Relaxed structures: amorphous Ga30Ge30W20Zn20 oxide

A learned potential made each cell by melting and quenching, and DFT then relaxed it at 0 K.

A cell of the glass, with its volume free (Ga10Ge10O63W7Zn7), relaxed in r2SCAN+rVV10:
97
Lattice="11.0197 0 0 0 11.0197 0 0 0 11.0197" pbc="T T T"
Ge 8.502 3.118 0.013
O 3.829 4.2 0.081
O 6.748 3.508 0.419
O 0.574 5.702 0.651
Ga 7.429 10.983 0.791
Zn 2.061 4.444 0.914
O 2.317 8.809 0.924
O 4.034 10.778 0.997
O 5.627 6.147 1.074
O 8.485 9.445 1.113
W 5.159 3.711 1.275
Ga 9.921 5.111 1.341
O 9.546 3.278 1.387
O 4.706 2.131 1.694
O 8.968 6.714 1.706
Zn 1.42 7.208 1.672
O 3.039 6.189 2.158
O 4.554 8.519 2.242
W 2.955 9.94 2.23
W 9.255 8.351 2.345
O 11.001 8.362 2.345
O 1.501 0.021 2.378
O 7.017 0.632 2.416
W 4.771 6.769 2.5
O 2.114 3.57 2.676
O 5.172 4.436 2.966
O 10.673 4.923 3.158
O 9.501 10.468 3.272
O 2.175 8.778 3.566
O 3.96 10.783 3.629
Ga 0.168 0.178 3.674
Ge 7.974 0.242 3.795
O 0.003 2.008 3.841
W 0.745 3.645 3.795
O 6.115 6.776 3.812
O 8.634 8.052 4.03
O 3.898 7.131 4.581
O 8.517 1.596 4.712
Zn 5.784 3.748 4.712
O 5.205 1.888 4.819
O 7.105 10.176 4.905
Ge 2.681 8.308 5.168
W 4.005 0.658 5.258
O 2.527 1.515 5.349
O 0.565 10.394 5.256
O 1.295 4.19 5.375
Ge 7.968 8.761 5.526
Ge 5.422 6.893 5.556
O 3.543 9.708 5.906
O 7.219 3.473 6.037
O 5.39 5.212 5.981
O 6.926 7.588 6.225
Ge 8.442 2.201 6.348
O 1.709 7.491 6.33
O 9.319 9.07 6.56
O 9.793 3.333 6.699
Ge 10.587 10.326 6.666
O 4.67 0.4 7.063
O 4.468 7.555 7.09
O 9.728 0.791 7.166
Zn 1.416 3.96 7.268
Ga 6.397 4.564 7.424
Ga 4.605 9.412 7.513
Ga 2.839 6.667 7.583
O 2.989 4.869 7.717
O 7.511 1.515 7.798
O 6.394 9.632 7.935
O 5.191 3.271 7.996
Ga 5.673 1.57 8.107
O 8.132 5.192 8.097
O 0.499 9.847 8.054
O 1.285 2.232 8.171
Ge 9.594 4.244 8.185
O 0.074 5.058 8.434
Ga 8.928 0.985 8.98
O 5.809 5.582 9.007
Zn 4.175 4.513 9.169
O 2.369 6.931 9.326
O 3.89 9.496 9.278
O 8.696 10.125 9.311
O 9.382 2.877 9.376
Ge 7.185 9.16 9.383
Ga 10.459 9.589 9.543
O 5.238 1.242 9.843
W 1.195 1.55 9.793
Ga 7.403 5.934 9.779
Zn 0.541 6.387 9.758
O 7.856 7.673 9.876
O 10.703 0.499 10.031
Zn 2.211 8.682 9.987
O 2.609 0.527 10.057
Ge 4.486 10.806 10.327
O 0.2 8.244 10.387
O 8.718 4.979 10.708
O 6.238 9.983 10.716
O 8.136 1.321 10.762
O 1.238 2.891 10.921

A cell of the glass, with its volume free (Ga10Ge11O65W7Zn7), relaxed in r2SCAN+rVV10:
100
Lattice="11.4698 0 0 0 11.4698 0 0 0 11.4698" pbc="T T T"
Ga 9.899 6.123 0.018
O 7.251 1.054 0.078
O 8.419 6.808 0.769
O 3.659 8.605 0.932
Ge 8.714 1.428 0.959
Ge 9.029 9.728 1.03
O 9.581 11.374 1.191
O 2.277 4.912 1.306
O 5.487 10.851 1.301
O 10.93 5.647 1.503
O 0.908 8.267 1.518
O 6.216 8.05 1.943
O 3.92 2.826 1.992
Zn 1.261 6.415 1.974
W 4.886 9.255 2.049
O 8.309 1.901 2.542
O 8.962 8.825 2.518
Zn 7.85 6.935 2.611
W 3.154 4.177 2.693
O 8.564 4.902 2.945
Ge 10.315 4.999 3.008
O 4.515 5.313 3.103
O 1.996 0.314 3.297
O 10.915 3.403 3.337
O 4.215 9.41 3.62
Ga 8.249 3.216 3.721
O 1.779 5.823 3.719
Zn 9.964 9.315 4.094
O 2.501 3.378 4.303
O 6.513 3.487 4.302
O 6.832 6.58 4.302
O 10.694 6.053 4.375
O 9.026 11.111 4.358
Ga 5.698 5.189 4.48
O 0.251 9.87 4.483
W 1.189 11.374 4.748
O 6.416 0.938 4.774
O 6.721 9.526 4.896
Ga 10.898 2.949 5.124
O 0.109 1.261 5.281
Ge 0.958 5.729 5.256
W 7.535 11.088 5.28
O 9.049 2.912 5.411
O 9.093 8.119 5.377
Ga 7.304 7.851 5.517
Ge 5.788 2.461 5.642
O 4.131 1.904 5.902
Ge 3.216 3.551 5.926
O 4.904 4.263 5.915
O 0.198 4.285 6.133
O 2.369 11.214 6.133
O 2.543 5.256 6.231
Ga 10.021 6.751 6.203
O 3.787 7.416 6.218
O 0.431 7.068 6.295
O 8.817 5.358 6.762
O 6.818 2.393 7.036
O 7.991 11.19 6.978
Ga 8.206 3.619 7.057
O 6.458 7.662 7.111
Ge 4.887 8.405 7.173
O 5.078 10.153 7.225
O 2.285 2.868 7.285
Ga 2.683 1.06 7.412
Ge 3.126 6.392 7.597
Zn 1.008 4.176 8.082
O 9.851 7.255 8.064
O 1.049 0.6 8.392
O 7.038 4.727 8.393
Zn 0.25 7.343 8.412
Zn 8.129 0.917 8.534
O 8.986 2.678 8.529
O 4.295 5.322 8.457
O 1.681 6.071 8.56
Ga 8.563 6.057 8.576
O 3.889 7.968 8.593
O 0.103 9.374 8.616
O 3.834 0.719 8.766
Ge 5.011 10.968 8.776
W 0.008 10.986 9.323
O 6.571 0.057 9.406
O 9.81 0.122 9.363
O 0.154 3.284 9.49
W 5.786 5.45 9.556
O 7.25 6.796 9.65
Ge 9.972 3.293 9.887
O 9.44 5.019 10.042
O 4.954 9.948 10.272
O 2.086 8.447 10.395
Ga 3.944 8.285 10.494
O 5.763 4.23 10.743
O 11.378 7.011 10.662
O 5.111 6.88 10.763
O 0.699 10.613 10.982
Ge 6.428 11.009 11.21
W 0.543 8.622 11.311
Zn 6.915 7.635 11.378
O 10.165 9.073 11.353
O 9.627 2.582 11.464
O 7.547 9.622 11.462

A cell of the glass, with its volume free (Ga12Ge10O66W7Zn7), relaxed in r2SCAN+rVV10:
102
Lattice="11.3273 0 0 0 11.3273 0 0 0 11.3273" pbc="T T T"
Ge 0.389 3.806 0.047
O 10.374 7.054 0.149
O 7.279 10.402 0.094
O 10.024 4.33 0.172
O 2.25 0.383 0.296
Ga 1.725 9.847 0.387
O 4.793 10.668 0.767
Zn 6.866 3.046 0.862
O 0 9.895 0.867
W 9.165 6.144 1.252
O 0.803 2.818 1.378
Zn 4.247 7.799 1.475
O 5.521 6.391 1.591
O 2.693 8.905 1.645
O 6.782 1.345 1.711
O 8.245 7.581 1.669
Ga 1.985 1.492 1.754
O 7.823 4.787 1.907
W 5.897 11.196 2.119
O 3.666 2.029 2.221
O 5.526 3.621 2.636
O 6.753 9.741 2.618
Ga 11.26 10.284 2.628
Ge 6.251 5.211 2.65
O 10.197 6.056 2.708
O 1.094 0.391 3.015
Zn 8.444 9.043 2.974
O 9.593 10.597 3.337
O 3.235 7.044 3.388
Ga 2.154 8.503 3.398
O 0.344 8.692 3.566
O 4.856 11.27 3.596
W 3.959 3.023 3.802
O 3.764 4.766 4.217
Zn 10.376 7.35 4.224
O 2.233 2.595 4.307
O 6.154 5.866 4.276
O 7.579 0.855 4.393
Ge 4.448 6.469 4.549
Ga 0.871 1.415 4.617
O 8.555 7.97 4.567
O 5.242 8.152 4.632
O 2.846 9.687 4.647
Ge 9.207 0.434 4.661
O 10.394 1.733 4.668
O 4.96 2.295 5.035
Ga 4.812 9.984 4.979
Ga 6.989 8.154 5.442
Zn 6.536 1.47 5.864
O 11.032 7.018 6.028
O 6.465 9.864 5.977
O 1.312 0.445 6.125
O 10.129 4.595 6.053
Ge 2.375 10.395 6.232
O 9.505 10.871 6.229
O 4.116 6.259 6.334
O 4.063 10.83 6.536
O 7.785 2.745 6.864
Ge 9.345 3.338 6.998
O 6.624 7.131 6.98
O 1.466 2.954 7.13
O 1.701 9.163 7.232
W 10.667 5.913 7.343
O 10.422 2.022 7.508
O 6.303 0.722 7.577
Ge 9.945 0.266 7.742
Ga 5.732 10.348 7.714
W 5.016 6.925 7.792
O 0.882 5.473 8.048
O 4.625 8.699 7.97
W 1.057 1.834 8.363
O 9.482 4.476 8.42
O 0.194 0.107 8.504
O 5.547 3.175 8.475
O 9.911 6.999 8.607
O 2.66 1.098 8.832
Zn 7.182 1.886 8.755
O 3.218 6.949 8.847
Ga 2.444 8.628 8.778
O 8.732 0.436 8.976
O 5.524 5.838 9.123
O 6.867 9.416 9.088
O 3.076 4.265 9.388
Ga 1.973 5.824 9.582
O 4.923 10.903 9.581
O 9.959 9.456 9.726
O 0.535 2.788 9.841
O 1.034 7.736 9.787
W 4.614 3.518 9.897
Ga 8.347 10.232 9.926
Ge 10.639 7.92 9.994
Ga 8.696 4.33 10.122
O 2.638 9.895 10.097
Ge 3.441 0.294 10.26
O 7.718 2.831 10.378
Ge 5.818 9.724 10.626
O 4.234 1.917 10.682
O 8.047 5.899 10.844
Zn 6.162 6.374 10.998
O 5.197 8.152 11.057
O 5.531 4.302 11.235
O 1.323 5.246 11.171

A cell of the glass, with its volume free (Ga10Ge11O65W7Zn7), relaxed in r2SCAN+rVV10:
100
Lattice="10.9792 0 0 0 10.9792 0 0 0 10.9792" pbc="T T T"
O 2.874 2.298 0.299
Ge 0.038 9.906 0.43
O 0.03 3.241 0.482
O 3.732 7.663 0.6
O 10.025 8.519 0.685
Ge 4.323 6.016 0.843
O 7.287 0.574 0.866
Ga 0.001 6.98 0.907
O 1.766 9.74 0.934
Zn 0.999 1.715 1.108
Ge 7.897 5.523 1.115
O 9.846 5.612 1.179
O 6.052 6.127 1.214
O 6.326 9.007 1.229
O 10.571 0.35 1.357
O 8.043 3.796 1.4
O 4.667 0.121 1.52
Ge 2.471 8.323 1.668
Ga 3.841 1.714 1.811
Ga 9.849 3.832 1.85
O 3.487 5.242 2.146
O 1.26 7.218 2.23
W 6.375 10.665 2.174
O 4.863 3.067 2.439
O 7.96 6.584 2.625
Ga 6.286 7.516 2.599
O 2.182 1.545 2.732
O 10.514 2.418 2.873
O 8.33 10.427 2.959
Ga 9.609 0.736 3.06
O 3.343 8.751 3.184
W 4.769 4.586 3.506
O 5.997 0.681 3.63
O 6.312 9.053 3.646
O 5.184 6.402 3.671
O 9.365 4.639 3.831
O 1.345 3.956 3.988
O 8.433 1.832 4.248
W 1.141 2.218 4.167
Ge 8.939 6.352 4.343
O 9.349 8.056 4.274
O 10.971 0.449 4.387
O 6.378 4.121 4.353
Ga 7.994 9.262 4.401
O 3.695 4.258 4.818
W 2.821 8.42 4.926
Ge 9.127 3.236 4.992
O 1.167 8.995 5.113
Zn 6.892 1.136 5.225
O 7.501 6.37 5.371
O 2.201 1.728 5.481
O 2.907 6.74 5.515
O 10.723 2.89 5.63
Zn 0.633 4.727 5.833
O 10.247 6.085 5.797
Ga 0.03 10.418 5.938
O 7.663 10.373 5.853
Ge 6.782 4.878 5.977
O 3.756 9.405 6.034
O 8.081 3.691 6.331
Ga 3.558 5.286 6.623
O 9.869 9.089 6.72
O 5.288 4.836 6.838
O 6.248 1.584 6.953
O 2.078 4.301 6.963
Ga 10.288 7.352 7.109
O 9.676 0.476 7.247
Zn 2.378 2.426 7.3
O 1.144 10.85 7.327
Ge 8.446 10.044 7.415
O 7.514 8.294 7.455
O 1.089 7.522 7.598
Zn 2.966 10.344 7.621
O 3.781 1.049 7.701
O 7.385 5.483 7.906
O 3.459 6.352 8.303
W 5.363 1.696 8.482
Ge 10.917 0.61 8.582
O 1.052 2.046 8.716
O 9.861 4.253 8.824
W 7.68 7.074 8.767
O 9.499 7.27 8.83
O 4.196 3.118 8.888
W 2.228 7.446 8.963
O 2.999 9.038 9.036
Ga 8.064 4.106 9.098
O 7.973 10.37 9.086
O 6.956 2.648 9.337
O 5.517 0.305 9.568
O 9.874 1.678 9.685
Ge 0.048 3.278 9.672
O 1.574 4.343 9.701
O 0.187 10.222 9.691
O 6.482 7.808 9.859
Zn 8.119 1.142 10.185
Ge 3.094 3.673 10.178
O 7.846 5.614 10.303
Zn 6.452 9.681 10.291
O 1.259 7.032 10.429
O 4.22 4.976 10.474

A cell of the glass, with its volume free (Ga10Ge10O63W7Zn7), relaxed in r2SCAN+rVV10:
97
Lattice="11.0172 0 0 0 11.0172 0 0 0 11.0172" pbc="T T T"
Ge 5.293 2.427 0.531
Zn 2.265 9.481 0.463
O 3.588 10.845 0.492
O 1.747 4.745 0.704
O 5.931 9.27 0.78
Ga 7.889 1.039 0.912
O 6.156 3.973 0.9
Ge 2.979 6.065 0.851
O 3.711 2.919 1.325
O 4.679 5.986 1.462
Ge 7.516 8.898 1.518
O 5.921 1.185 1.635
O 8.234 10.47 1.721
Ga 4.994 10.566 1.667
O 10.141 5.441 1.898
O 1.199 9.49 2.042
O 8.352 2.434 2.094
O 8.785 7.818 2.226
O 1.931 6.489 2.42
Ga 0.801 4.911 2.454
Zn 5.799 4.857 2.727
O 7.63 5.483 2.85
O 3.566 8.215 2.888
Ga 3.363 2.861 3.123
W 9.141 6.327 3.204
W 1.455 8.227 3.241
O 6.626 8.479 3.196
O 1.647 3.571 3.383
O 4.823 10.344 3.512
O 10.843 7.703 3.615
O 2.632 1.293 3.762
O 10.444 1.389 3.812
W 8.793 2.143 3.815
O 4.864 3.6 3.887
W 5.028 8.09 3.94
O 10.826 5.319 4.174
O 5.193 6.313 4.242
Ga 1.053 2.007 4.488
Zn 3.089 10.603 4.499
O 7.518 1.165 4.566
O 8.799 3.663 4.653
O 1.93 9.081 4.733
Zn 5.941 0.179 4.848
O 8.669 6.685 4.996
Zn 5.086 4.75 5.374
O 4.689 8.621 5.584
Ge 0.22 4.666 5.728
O 0.389 2.964 5.917
O 1.516 0.596 5.969
O 4.227 0.248 6.112
O 9.683 10.496 6.164
O 1.777 5.368 6.3
O 6.768 10.173 6.284
O 3.16 2.906 6.381
O 6.848 4.838 6.513
Ga 8.455 5.756 6.532
Ge 2.966 1.232 6.851
O 10.113 5.135 7.021
Ga 0.267 10.705 6.97
Ge 8.238 10.553 7.081
O 4.419 4.969 7.286
O 0.949 9.022 7.329
Zn 5.027 9.764 7.259
Ge 2.729 4.341 7.354
O 5.852 2.503 7.683
Ge 5.95 4.229 7.904
O 8.138 0.997 8.08
O 8.168 6.574 8.275
O 5.829 8.284 8.315
O 2.964 7.07 8.364
O 8.303 9.312 8.418
O 10.935 0.725 8.475
O 2.62 0.954 8.497
Ge 6.588 1.364 8.806
O 1.883 3.998 8.839
Zn 0.052 5.011 8.808
W 1.522 8.179 8.81
O 5.524 11.004 8.881
O 3.44 9.418 9.024
O 0.354 6.851 9.102
W 7.417 7.914 9.174
O 10.165 3.424 9.429
O 6.478 4.566 9.484
Ga 4.286 7.793 9.495
Ga 3.821 0.214 9.68
W 10.758 1.818 9.88
O 4.275 2.22 10.078
O 0.996 9.35 10.067
O 5.836 6.942 10.244
O 3.817 5.029 10.347
O 6.901 1.842 10.478
Ga 2.702 3.386 10.62
O 1.28 2.071 10.769
O 8.068 8.126 10.845
Ge 5.504 5.288 10.861
O 9.572 1.109 10.981
O 2.926 7.599 10.966

A cell of the glass, with its volume free (Ga10Ge11O65W7Zn7), relaxed in r2SCAN+rVV10:
100
Lattice="11.0273 0 0 0 11.0273 0 0 0 11.0273" pbc="T T T"
O 9.044 5.048 0.144
O 4.654 5.079 0.144
Zn 5.549 6.847 0.071
O 1.872 4.341 0.209
O 10.53 2.357 0.397
Ge 9.042 3.341 0.604
O 6.305 8.611 0.615
O 0.328 7.52 0.731
O 5.805 0.309 0.836
Ga 9.738 6.677 0.798
O 3.621 8.508 0.857
O 8.406 10.27 0.877
W 3.342 4.751 1.246
O 1.365 10.027 1.244
O 8.487 7.71 1.668
Ge 10.676 2.096 2.145
Ge 2.744 9.369 2.117
O 5.847 6.608 2.185
O 9.072 3.008 2.35
O 3.88 3.42 2.292
O 3.119 6.155 2.279
O 10.197 5.752 2.467
W 6.96 7.904 2.623
Ga 5.539 0.217 2.684
O 10.195 0.495 2.726
O 3.636 10.775 2.708
O 7.426 0.662 2.897
O 1.003 2.668 3.021
O 6.12 9.458 3.084
O 2.437 8.284 3.486
O 5.236 1.738 3.864
W 8.8 0.646 3.982
Ga 4.264 3.354 4.149
O 1.507 5.585 4.083
W 10.778 5.918 4.13
O 7.598 7.361 4.207
Zn 3.168 0.59 4.387
W 3.199 6.76 4.413
O 4.2 5.222 4.494
O 10.575 7.558 4.748
O 8.873 10.069 4.686
O 9.999 2.006 4.778
Ga 0.914 2.153 4.833
O 4.602 7.916 4.934
O 2.839 2.53 4.959
O 1.414 0.333 5.195
O 7.685 1.668 5.239
O 9.973 4.735 5.205
O 4.754 10.838 5.343
Ga 5.88 1.351 5.666
Ga 8.83 3.207 5.738
O 7.457 4.485 5.722
Zn 7.381 6.54 5.833
Zn 9.829 8.951 5.949
O 2.461 6.87 5.992
O 5.062 3.116 6.124
Ge 4.611 9.273 6.101
O 0.856 3.04 6.494
Ge 6.09 4.373 6.847
Zn 2.907 2.94 6.91
Ga 1.719 10.832 6.938
O 5.822 6.098 6.958
O 8.83 7.424 6.954
O 6.138 9.037 6.956
O 3.076 9.332 6.989
O 0.37 9.389 7.202
O 6.295 0.812 7.449
O 9.146 2.545 7.442
O 8.807 10.181 7.41
Zn 1.749 7.926 7.561
O 3.048 0.996 7.652
Ge 10.829 2.503 7.791
O 0.471 6.503 7.94
O 0.313 0.804 8.006
Ge 7.141 10.329 7.978
W 9.764 6.591 8.289
O 6.639 3.712 8.367
O 9.061 4.974 8.404
Zn 6.035 7.469 8.439
O 2.972 3.928 8.524
Ga 10.305 10.365 8.463
Ga 6.626 1.988 9.121
O 0.21 3.47 9.188
Ge 3.614 1.027 9.35
O 6.903 9.152 9.298
O 7.532 0.415 9.543
O 4.356 7.528 9.466
O 4.932 2.048 9.729
Ge 1.881 3.356 9.727
Ga 7.633 4.74 9.686
O 1.801 8.785 9.653
O 6.871 6.332 9.785
O 9.534 7.375 9.847
O 4.162 10.419 9.75
Ge 3.507 8.849 10.148
O 10.413 10.019 10.21
O 2.264 1.702 10.28
O 7.684 3.028 10.54
Ge 0.574 9.058 11.004
W 6.957 10.207 11.019
